Relaxed surfaces of SSe5 (P2/c)

Miller indices refer to the conventional cell with roughly a = 9.7 Å, b = 4.2 Å, c = 8.2 Å, beta = 80.1°. A slab's termination, or an adsorbate's site, needn't be the most stable one. Unless it was free, the lattice is the bulk crystal's, which may come from another functional.

A (001) slab (4 S and 20 Se atoms), relaxed in r2SCAN+rVV10:
24
Lattice="4.2389 0 0 0 9.687 0 0 0 27.7567" pbc="T T F"
Se 2.539 1.206 6.958
Se 2.497 6.165 6.989
Se 3.96 4.489 7.782
S 3.866 9.333 7.787
Se 2.523 2.819 8.672
Se 2.592 7.765 8.715
Se 1.652 0.5 10.97
Se 1.737 5.461 11.033
Se 0.282 3.788 11.868
S 0.348 8.631 11.861
Se 1.737 2.111 12.696
Se 1.655 7.078 12.755
Se 2.584 9.496 15.002
Se 2.502 4.776 15.06
Se 3.956 3.099 15.888
S 3.891 7.943 15.895
Se 2.502 1.426 16.723
Se 2.587 6.387 16.787
Se 1.647 8.809 19.041
Se 1.716 4.069 19.085
Se 0.279 2.398 19.974
S 0.373 7.241 19.97
Se 1.742 0.723 20.768
Se 1.7 5.682 20.799

A (010) slab (6 S and 30 Se atoms), relaxed in r2SCAN+rVV10:
36
Lattice="8.17 0 0 1.6598 9.5438 0 0 0 26.0506" pbc="T T F"
S 6.128 0 6.943
Se 6.957 4.772 6.886
Se 7.265 1.375 8.246
Se 6.65 8.169 8.246
Se 5.845 3.277 8.313
Se 8.07 6.266 8.313
Se 1.796 3.285 9.096
Se 3.948 6.259 9.096
Se 3.161 1.368 9.182
Se 2.583 8.175 9.182
S 2.043 0 10.52
Se 2.872 4.772 10.586
Se 6.957 4.772 11.193
S 6.128 0 11.251
Se 7.273 1.376 12.554
Se 5.851 3.265 12.637
Se 8.064 6.278 12.637
Se 6.642 8.168 12.554
Se 1.766 3.265 13.413
Se 3.979 6.278 13.413
Se 3.188 1.376 13.497
Se 2.557 8.168 13.497
S 2.043 0 14.799
Se 2.872 4.772 14.858
S 6.128 0 15.53
Se 6.957 4.772 15.465
Se 7.246 1.368 16.869
Se 6.668 8.175 16.869
Se 5.881 3.285 16.955
Se 8.033 6.259 16.955
Se 1.76 3.277 17.737
Se 3.985 6.266 17.737
Se 3.18 1.375 17.805
Se 2.565 8.169 17.805
S 2.043 0 19.107
Se 2.872 4.772 19.165

A (011) slab (6 S and 30 Se atoms), relaxed in r2SCAN+rVV10:
36
Lattice="9.687 0 0 -1.3998 9.0971 0 0 0 23.3767" pbc="T T F"
Se 3.522 -0.001 6.856
Se 8.472 0.055 6.874
Se 4.561 3.8 7.248
S -0.291 3.851 7.28
Se 5.429 7.669 7.652
Se 0.484 7.674 7.754
Se 7.846 5.281 7.944
Se 2.896 5.27 8.013
Se 5.173 0.022 8.529
S -1.08 9.091 8.458
Se 1.256 3.77 8.851
Se 6.218 3.845 8.906
Se 3.533 2.117 10.7
Se 8.496 2.207 10.748
Se 4.484 5.899 11.011
S -0.359 5.913 11.062
Se 6.877 0.624 11.422
Se 1.907 0.613 11.524
Se 7.78 7.288 11.853
Se 2.81 7.276 11.954
S 0.359 1.988 12.314
Se 5.203 2.002 12.366
Se 1.191 5.694 12.629
Se 6.154 5.784 12.676
Se 3.469 4.055 14.471
Se 8.431 4.13 14.526
Se 4.514 7.878 14.847
S -0.32 7.907 14.919
Se 1.841 2.62 15.433
Se 6.791 2.631 15.363
Se 9.203 0.227 15.623
Se 4.258 0.232 15.725
S 0.291 4.05 16.097
Se 5.126 4.101 16.129
Se 1.215 7.846 16.503
Se 6.165 7.902 16.521

A (102) slab (12 S and 60 Se atoms), relaxed in r2SCAN+rVV10:
72
Lattice="8.4778 0 0 0 19.6942 0 0 0 25.7775" pbc="T T F"
S 7.857 1.013 7.306
Se 7.06 8.016 7.345
S 4.86 10.86 7.306
Se 5.657 17.863 7.345
Se 2.549 8.207 7.589
Se 1.69 18.054 7.589
Se 5.972 0.38 8.226
Se 6.745 10.227 8.226
Se 1.139 0.43 8.52
Se 3.1 10.277 8.52
Se 4.051 6.823 8.791
Se 0.188 16.671 8.791
Se 8.187 6.972 9.083
Se 4.53 16.819 9.083
Se 7.015 3.554 9.441
Se 5.702 13.401 9.441
Se 2.399 3.645 9.51
Se 1.84 13.492 9.51
Se 6.627 5.694 10.357
Se 2.727 5.784 10.44
Se 6.089 15.541 10.357
Se 1.512 15.631 10.44
S 3.853 2.458 10.68
S 0.386 12.305 10.68
S 8.11 2.55 11.07
S 4.607 12.397 11.07
Se 5.696 9.025 11.332
Se 7.021 18.872 11.332
Se 1.809 9.179 11.516
Se 2.43 19.026 11.516
Se 6.65 1.332 12.227
Se 6.066 11.179 12.227
Se 2.747 1.51 12.355
Se 1.492 11.357 12.355
Se 0.212 7.931 12.754
Se 4.027 17.779 12.754
Se 4.451 7.952 13.024
Se 8.265 17.799 13.024
Se 5.731 4.526 13.423
Se 6.986 14.373 13.423
Se 1.827 4.705 13.55
Se 2.412 14.552 13.55
Se 6.048 6.704 14.262
Se 6.668 16.552 14.262
Se 1.457 6.859 14.446
Se 2.782 16.706 14.446
S 0.368 3.487 14.708
S 3.871 13.334 14.708
S 4.625 3.578 15.097
S 8.092 13.426 15.097
Se 5.751 0.253 15.337
Se 6.966 10.1 15.337
Se 1.85 0.342 15.42
Se 2.388 10.19 15.42
Se 6.079 2.391 16.268
Se 1.463 2.483 16.336
Se 6.638 12.238 16.268
Se 2.776 12.33 16.336
Se 3.948 8.912 16.694
Se 0.291 18.759 16.694
Se 8.29 9.06 16.986
Se 4.427 18.907 16.986
Se 7.339 5.606 17.257
Se 5.378 15.453 17.257
Se 2.506 5.657 17.551
Se 1.733 15.504 17.551
Se 6.788 7.677 18.189
Se 5.929 17.524 18.189
Se 2.821 7.867 18.432
Se 1.418 17.714 18.432
S 0.621 5.023 18.472
S 3.618 14.871 18.472

A (100) slab (8 S and 40 Se atoms), relaxed in r2SCAN+rVV10:
48
Lattice="8.4778 0 0 0 8.17 0 0 0 32.9875" pbc="T T F"
S 4.75 2.252 7.461
S 7.967 6.337 7.461
Se 6.624 2.958 8.339
Se 2.992 3.292 8.304
Se 6.093 7.043 8.339
Se 1.247 7.377 8.304
Se 2.489 1.929 10.136
Se 1.75 6.014 10.136
Se 7.083 1.562 10.253
Se 5.633 5.647 10.253
Se 4.026 2.754 11.744
Se 8.139 3.068 11.696
Se 0.213 6.839 11.744
Se 4.577 7.153 11.696
Se 1.521 0.009 13.172
Se 2.718 4.094 13.172
Se 6.582 3.848 13.32
Se 6.135 7.933 13.32
Se 2.439 2.685 15.043
Se 1.8 6.77 15.043
Se 7.068 2.487 15.186
Se 5.649 6.572 15.186
S 3.916 3.525 16.469
S 8.155 3.88 16.519
S 0.322 7.61 16.469
S 4.561 7.965 16.519
Se 1.41 0.832 17.802
Se 2.829 4.917 17.802
Se 6.039 0.635 17.944
Se 6.678 4.72 17.944
Se 2.343 3.556 19.668
Se 1.896 7.641 19.668
Se 6.957 3.31 19.816
Se 5.76 7.395 19.816
Se 4.451 0.565 21.243
Se 8.265 4.65 21.243
Se 0.338 0.252 21.291
Se 3.9 4.337 21.291
Se 1.394 1.758 22.735
Se 2.844 5.843 22.735
Se 5.988 1.391 22.851
Se 6.728 5.476 22.851
Se 1.854 0.361 24.648
Se 2.385 4.446 24.648
Se 5.486 0.028 24.684
Se 7.231 4.113 24.684
S 3.728 1.067 25.526
S 0.511 5.152 25.526

A (101) slab (8 S and 40 Se atoms), relaxed in r2SCAN+rVV10 with the first 20 atoms held:
48
Lattice="8.4778 0 0 0 11.5528 0 0 0 27.3985" pbc="T T F"
Se 2.502 2.9 11.936
Se 6.741 2.9 11.936
Se 2.584 5.261 12.048
Se 6.823 5.261 12.048
Se 1.655 8.551 11.976
Se 5.894 8.551 11.976
Se 1.737 10.912 12.088
Se 5.976 10.912 12.088
Se 3.956 2.281 13.699
Se 8.195 2.281 13.699
S 0.352 8.057 13.699
S 4.591 8.057 13.699
Se 1.737 5.202 15.31
Se 5.976 5.202 15.31
Se 1.655 7.563 15.422
Se 5.894 7.563 15.422
Se 2.584 10.853 15.351
Se 6.823 10.853 15.351
Se 2.502 1.661 15.463
Se 6.741 1.661 15.463
S 7.934 3.188 7.429
Se 4.836 8.929 7.394
Se 5.689 0.593 8.4
Se 6.046 2.968 8.511
Se 7.139 6.331 8.509
Se 1.65 0.681 8.577
Se 2.63 6.339 8.631
Se 6.78 8.707 8.639
Se 1.219 2.979 8.756
Se 2.948 8.658 8.769
S 3.9 5.663 10.307
Se 0.265 11.457 10.323
Se 4.516 0.11 10.363
S 8.177 5.863 10.379
Se 0.277 4.451 17.035
S 3.939 10.251 17.02
Se 4.504 4.657 17.076
S 8.139 10.451 17.091
Se 5.458 1.582 18.642
Se 7.187 7.456 18.63
Se 5.889 3.88 18.821
Se 2.541 7.407 18.759
Se 6.869 9.775 18.768
Se 1.807 1.593 18.888
Se 2.9 9.783 18.89
Se 1.45 3.968 18.999
S 3.695 1.373 19.969
Se 0.597 7.185 20.005

A (10-1) slab (8 S and 40 Se atoms), relaxed in r2SCAN+rVV10 with the first 12 atoms held:
48
Lattice="8.4778 0 0 0 13.7006 0 0 0 25.2823" pbc="T T F"
Se 1.737 11.38 12.333
Se 5.976 11.38 12.333
Se 2.584 4.591 12.449
Se 6.823 4.591 12.449
S 3.887 6.374 12.641
S 8.126 6.374 12.641
Se 0.283 13.224 12.641
Se 4.522 13.224 12.641
Se 2.584 8.156 12.833
Se 6.823 8.156 12.833
Se 1.737 1.367 12.949
Se 5.976 1.367 12.949
Se 8.296 5.899 7.142
Se 2.634 0.297 7.193
Se 6.263 0.301 7.222
Se 6.438 7.265 7.223
S 4.47 12.771 7.156
Se 1.764 7.2 7.313
Se 2.361 0.642 9.487
S 4.821 9.437 9.522
Se 6.802 0.568 9.565
Se 8.002 2.57 9.571
Se 1.827 7.547 9.624
Se 5.854 7.506 9.558
Se 3.881 2.434 9.822
S 0.45 9.277 9.814
Se 1.692 11.093 9.989
Se 6.208 11.11 10.01
Se 2.506 4.321 10.1
Se 6.5 4.325 10.134
Se 2.261 8.422 15.148
Se 6.745 8.426 15.182
Se 1.969 1.637 15.272
Se 5.931 1.654 15.293
S 4.689 3.47 15.469
Se 8.119 10.313 15.46
Se 1.615 5.241 15.724
Se 6.066 5.2 15.659
Se 3.763 10.177 15.711
Se 2.563 12.179 15.717
S 0.582 3.31 15.761
Se 6.6 12.105 15.796
Se 6.003 5.547 17.97
Se 2.2 5.482 18.06
Se 4.057 6.848 18.141
Se 2.024 12.446 18.06
Se 6.873 12.45 18.089
S 0.232 13.677 18.126
